Relaxed structures from a DFT study of these cases:
- the reaction In* + F* + HCOOH(g) → In(HCOO)* + HF(g) at a top In atom (originally bonded to 3 O and 3 F) on fluorinated bixbyite In2O3(111), with 3.4 F per nm²
- the reaction In(HCOO)* + 2 F* → In vacancy + InF2(HCOO)(g) at a top In atom (originally bonded to 3 O and 3 F) on fluorinated bixbyite In2O3(111), with 3.4 F per nm²
- the reaction In* + 3 F* → In vacancy + InF3(g) at a top In atom (originally bonded to 3 O and 3 F) on fluorinated bixbyite In2O3(111), with 3.4 F per nm²
- the reaction In* + 3 F* + HCOOH(g) → In vacancy + InF2(HCOO)(g) + HF(g) at a top In atom (originally bonded to 3 O and 3 F) on fluorinated bixbyite In2O3(111), with 3.4 F per nm²
- a top In atom (originally bonded to 3 O and 3 F) carrying 1 HCOO (the surface has 1 F fewer) on fluorinated bixbyite In2O3(111), with 3.4 F per nm²

They can include metastable forms and reference structures, such as a clean host or a free molecule. Learned potentials proposed many of the starting structures, and made any amorphous part.

A slab (1 C, 11 F, 1 H, 48 In and 68 O atoms), relaxed in r2SCAN+rVV10 with the first 43 atoms held:
129
Lattice="14.3236 0 0 -7.1618 12.4046 0 0 0 27.5" pbc="T T F"
F 4.151 0.143 6.001
F 12.12 3.526 6
F 5.206 8.733 6
F -0.077 6.39 6.285
F 1.662 9.144 6.285
F -1.592 9.274 6.285
O 3.451 6.006 6.653
O -3.689 6.41 6.653
O 0.23 12.391 6.653
O 8.844 3.03 6.839
O 5.36 3.228 6.839
O 7.274 6.145 6.839
O 10.521 0.148 6.889
O 2.026 3.216 6.889
O 8.93 9.039 6.889
In -1.907 5.341 7.19
In 3.485 8.084 7.189
In -1.586 11.382 7.19
In 3.672 1.929 7.34
In 7.034 1.99 7.258
In 10.812 2.217 7.339
In 9.079 5.097 7.258
In 5.366 5.315 7.258
In 6.993 8.256 7.339
In -0.003 8.269 7.433
In 1.715 5.209 7.535
In -3.512 8.311 7.535
In 1.789 11.287 7.535
In 0.351 2.24 7.654
In -5.401 10.977 7.653
In 5.042 11.591 7.654
O 1.878 0.639 7.798
O 12.827 1.309 7.797
O 6.772 10.455 7.797
O -0.246 4.362 8.107
O 3.502 10.012 8.106
O -3.265 10.432 8.107
O 5.278 0.785 8.201
O 11.001 4.179 8.202
O 5.2 7.438 8.201
O -1.668 7.31 8.318
O 1.661 7.307 8.317
O -0.001 10.191 8.318
O 7.309 2.245 9.327
O 5.44 4.95 9.327
O 8.716 5.209 9.325
O 10.555 1.84 9.545
O 3.477 2.344 9.528
O 7.441 8.213 9.533
O 1.93 4.874 9.709
O -3.913 8.281 9.7
O 1.975 11.645 9.717
O 0.283 2.013 9.838
O -5.556 11.137 9.824
O 5.266 11.651 9.842
In 2.063 0.866 10.138
In 6.888 10.179 10.142
In 5.415 1.29 10.206
In 12.532 1.339 10.19
In 10.494 4.043 10.209
In 5.558 7.066 10.207
In -0.001 4.132 10.316
In -3.576 10.328 10.303
In 3.582 10.357 10.334
In 7.15 4.137 10.357
In 8.752 1.207 10.47
In 3.817 4.216 10.464
In 1.783 6.927 10.472
In 8.898 6.978 10.458
In -2.063 7.39 10.468
In 0.276 10.484 10.475
O -0.293 6.243 10.79
O 1.925 9.034 10.8
O -1.601 9.524 10.771
O -1.928 3.376 10.944
O 5.177 9.046 10.934
O -3.262 12.372 10.924
O 6.867 0.045 11.118
O 10.847 5.921 11.124
O 3.758 6.424 11.127
O 5.585 3.049 11.373
O 8.87 3.335 11.368
O 6.989 6.034 11.375
O 1.672 0.984 12.271
O 7.195 10.466 12.268
O 12.634 0.92 12.382
O 9.085 0.855 12.475
O 0.243 3.921 12.527
O 3.313 4.083 12.464
O 9.037 7.475 12.452
O -3.877 10.196 12.484
O 3.678 10.694 12.603
O 1.487 6.98 12.827
O -1.874 7.622 12.815
O 0.367 10.194 12.791
In -0.349 6.034 12.977
In 2.116 9.103 12.985
In -1.767 9.682 12.957
In -1.723 3.067 13.111
In 5.388 9.367 13.09
In -3.664 12.347 13.091
In -7.117 12.394 13.127
In 7.277 0.027 13.317
In 3.489 6.052 13.322
In 10.647 6.345 13.32
In 1.89 2.921 13.45
In 8.757 9.293 13.424
In 10.739 0.233 13.536
In 8.91 2.996 13.45
In 5.214 3.179 13.454
In 7.272 6.279 13.454
O -1.796 11.611 13.748
O -2.016 5.068 13.763
O 3.793 8.128 13.755
O 7.019 2.141 13.867
O 8.949 5.076 13.884
O 5.448 5.247 13.872
O 3.659 1.842 14.004
O 10.836 2.348 13.961
O 6.94 8.288 14.001
F 0.091 1.85 14.348
F -5.445 11.438 14.28
F 2.168 4.756 14.643
F -4.133 8.151 14.634
O 6.042 11.165 14.621
F 1.732 11.91 14.643
C 5.394 11.608 15.636
O 4.352 12.267 15.562
H 5.798 11.372 16.63

A slab (1 C, 11 F, 1 H, 48 In and 68 O atoms), relaxed in r2SCAN+rVV10 with the first 43 atoms held:
129
Lattice="14.3236 0 0 -7.1618 12.4046 0 0 0 27.5" pbc="T T F"
F 4.151 0.143 6.001
F 12.12 3.526 6
F 5.206 8.733 6
F -0.077 6.39 6.285
F 1.662 9.144 6.285
F -1.592 9.274 6.285
O 3.451 6.006 6.653
O -3.689 6.41 6.653
O 0.23 12.391 6.653
O 8.844 3.03 6.839
O 5.36 3.228 6.839
O 7.274 6.145 6.839
O 10.521 0.148 6.889
O 2.026 3.216 6.889
O 8.93 9.039 6.889
In -1.907 5.341 7.19
In 3.485 8.084 7.189
In -1.586 11.382 7.19
In 3.672 1.929 7.34
In 7.034 1.99 7.258
In 10.812 2.217 7.339
In 9.079 5.097 7.258
In 5.366 5.315 7.258
In 6.993 8.256 7.339
In -0.003 8.269 7.433
In 1.715 5.209 7.535
In -3.512 8.311 7.535
In 1.789 11.287 7.535
In 0.351 2.24 7.654
In -5.401 10.977 7.653
In 5.042 11.591 7.654
O 1.878 0.639 7.798
O 12.827 1.309 7.797
O 6.772 10.455 7.797
O -0.246 4.362 8.107
O 3.502 10.012 8.106
O -3.265 10.432 8.107
O 5.278 0.785 8.201
O 11.001 4.179 8.202
O 5.2 7.438 8.201
O -1.668 7.31 8.318
O 1.661 7.307 8.317
O -0.001 10.191 8.318
O 7.313 2.244 9.325
O 5.447 4.949 9.325
O 8.716 5.208 9.325
O 10.566 1.843 9.546
O 3.477 2.339 9.534
O 7.442 8.22 9.532
O 1.926 4.867 9.714
O -3.912 8.289 9.701
O 1.973 11.641 9.702
O 0.289 2.02 9.841
O -5.562 11.133 9.831
O 5.263 11.662 9.849
In 2.061 0.861 10.146
In 5.42 1.286 10.206
In 12.544 1.357 10.197
In 10.496 4.05 10.21
In 5.559 7.068 10.208
In 6.88 10.186 10.15
In -0.001 4.123 10.338
In -3.576 10.328 10.305
In 3.575 10.339 10.313
In 7.159 4.136 10.358
In 8.757 1.202 10.456
In 3.824 4.217 10.451
In 1.779 6.917 10.471
In 8.895 6.984 10.452
In -2.061 7.394 10.47
In 0.275 10.487 10.466
O -0.296 6.23 10.8
O 1.899 9.02 10.79
O -1.598 9.531 10.773
O 5.18 9.043 10.929
O -3.258 12.368 10.918
O -1.934 3.4 10.963
O 6.867 0.038 11.117
O 10.829 5.94 11.114
O 3.756 6.426 11.124
O 5.601 3.046 11.368
O 8.879 3.322 11.371
O 6.989 6.034 11.374
O 1.671 0.95 12.285
O 7.162 10.474 12.293
O 9.112 0.806 12.441
O 12.7 1.002 12.383
O 3.335 4.087 12.449
O 9.012 7.492 12.45
O -3.878 10.209 12.497
O 3.64 10.665 12.522
O 0.237 3.883 12.586
O 1.484 6.959 12.837
O -1.871 7.64 12.802
O 0.385 10.203 12.819
In -0.361 6.031 12.981
In 2.113 9.081 12.973
In -1.757 9.69 12.96
In 5.361 9.399 13.099
In -3.642 12.337 13.083
In -1.788 3.113 13.167
In -7.129 12.377 13.179
In 3.499 6.045 13.324
In 10.621 6.373 13.31
In 0.172 12.403 13.314
In 10.828 0.189 13.446
In 1.947 2.904 13.422
In 5.256 3.17 13.447
In 8.744 9.297 13.438
In 8.913 2.971 13.452
In 7.264 6.292 13.454
O -2.066 5.12 13.733
O 3.791 8.125 13.747
O -1.766 11.612 13.751
O 7.045 2.101 13.872
O 8.937 5.067 13.863
O 5.458 5.237 13.874
O 3.718 1.828 13.964
O 10.796 2.255 13.984
O 6.914 8.309 14.008
F -5.531 11.334 14.326
F 5.511 11.523 14.351
F -4.143 8.142 14.636
F 1.955 11.906 14.644
O 0.622 1.554 14.73
F 2.226 4.721 14.659
O -1.105 2.832 15.328
C -0.144 2.123 15.607
H 0.117 1.95 16.66

A slab (1 C, 11 F, 1 H, 48 In and 68 O atoms), relaxed in r2SCAN+rVV10 with the first 43 atoms held:
129
Lattice="14.3236 0 0 -7.1618 12.4046 0 0 0 27.5" pbc="T T F"
F 4.151 0.143 6.001
F 12.12 3.526 6
F 5.206 8.733 6
F -0.077 6.39 6.285
F 1.662 9.144 6.285
F -1.592 9.274 6.285
O 3.451 6.006 6.653
O -3.689 6.41 6.653
O 0.23 12.391 6.653
O 8.844 3.03 6.839
O 5.36 3.228 6.839
O 7.274 6.145 6.839
O 10.521 0.148 6.889
O 2.026 3.216 6.889
O 8.93 9.039 6.889
In -1.907 5.341 7.19
In 3.485 8.084 7.189
In -1.586 11.382 7.19
In 3.672 1.929 7.34
In 7.034 1.99 7.258
In 10.812 2.217 7.339
In 9.079 5.097 7.258
In 5.366 5.315 7.258
In 6.993 8.256 7.339
In -0.003 8.269 7.433
In 1.715 5.209 7.535
In -3.512 8.311 7.535
In 1.789 11.287 7.535
In 0.351 2.24 7.654
In -5.401 10.977 7.653
In 5.042 11.591 7.654
O 1.878 0.639 7.798
O 12.827 1.309 7.797
O 6.772 10.455 7.797
O -0.246 4.362 8.107
O 3.502 10.012 8.106
O -3.265 10.432 8.107
O 5.278 0.785 8.201
O 11.001 4.179 8.202
O 5.2 7.438 8.201
O -1.668 7.31 8.318
O 1.661 7.307 8.317
O -0.001 10.191 8.318
O 7.305 2.249 9.327
O 5.445 4.949 9.328
O 8.714 5.207 9.326
O 10.552 1.841 9.536
O 3.465 2.333 9.547
O 7.445 8.233 9.546
O 1.94 4.876 9.698
O -3.915 8.283 9.699
O 1.97 11.647 9.701
O 0.293 2.014 9.847
O -5.563 11.141 9.842
O 5.272 11.648 9.841
In 2.043 0.864 10.19
In 5.411 1.291 10.207
In 12.537 1.346 10.164
In 10.492 4.044 10.207
In 5.565 7.078 10.212
In 6.896 10.2 10.198
In -0.002 4.146 10.302
In -3.575 10.331 10.3
In 3.578 10.335 10.309
In 7.154 4.136 10.367
In 8.748 1.204 10.454
In 3.822 4.217 10.461
In 1.784 6.921 10.464
In 8.897 6.978 10.452
In -2.065 7.396 10.466
In 0.277 10.486 10.465
O -0.294 6.261 10.77
O 1.897 9.02 10.771
O -1.6 9.531 10.769
O -1.929 3.387 10.931
O -3.275 12.384 10.941
O 5.212 9.057 10.965
O 6.862 0.041 11.116
O 10.845 5.924 11.12
O 3.764 6.431 11.126
O 5.593 3.043 11.38
O 8.879 3.327 11.375
O 6.988 6.033 11.378
O 12.62 0.952 12.318
O 1.632 0.905 12.393
O 7.204 10.526 12.403
O 9.092 0.85 12.457
O 0.275 3.974 12.46
O 3.331 4.079 12.464
O 9.027 7.451 12.454
O -3.875 10.188 12.461
O 3.584 10.66 12.479
O 1.495 6.976 12.82
O -1.87 7.62 12.808
O 0.372 10.203 12.808
In -0.346 6.037 12.956
In 2.11 9.085 12.958
In -1.761 9.679 12.953
In -1.725 3.077 13.1
In 5.359 9.414 13.133
In -3.634 12.338 13.1
In 7.315 0.007 13.313
In 14.234 0.045 13.278
In 3.502 6.055 13.319
In 10.647 6.317 13.315
In 10.791 0.178 13.436
In 1.88 2.942 13.432
In 8.785 9.251 13.433
In 8.936 2.955 13.457
In 5.226 3.167 13.461
In 7.273 6.275 13.459
O -2.012 5.06 13.752
O 3.792 8.135 13.756
O -1.77 11.608 13.75
O 7.032 2.111 13.876
O 8.949 5.044 13.876
O 5.455 5.237 13.879
O 3.651 1.843 14.012
O 10.862 2.26 13.995
O 6.936 8.299 14.01
F -0.055 2.12 14.283
F 5.309 11.423 14.323
F 2.173 4.76 14.636
F -4.119 8.053 14.639
F 1.912 11.914 14.637
O -4.922 11.049 14.732
O -6.693 12.217 15.395
C -5.654 11.587 15.633
H -5.332 11.485 16.679

A molecule (1 C, 2 F, 1 H, 1 In and 2 O atoms), relaxed in r2SCAN+rVV10:
7
pbc="F F F"
In 0.425 1.056 0.067
F 0.569 1.908 1.791
F 0.985 1.957 -1.545
O 0.737 -1.107 0.076
C -0.508 -1.263 -0.08
O -1.292 -0.276 -0.164
H -0.915 -2.277 -0.144
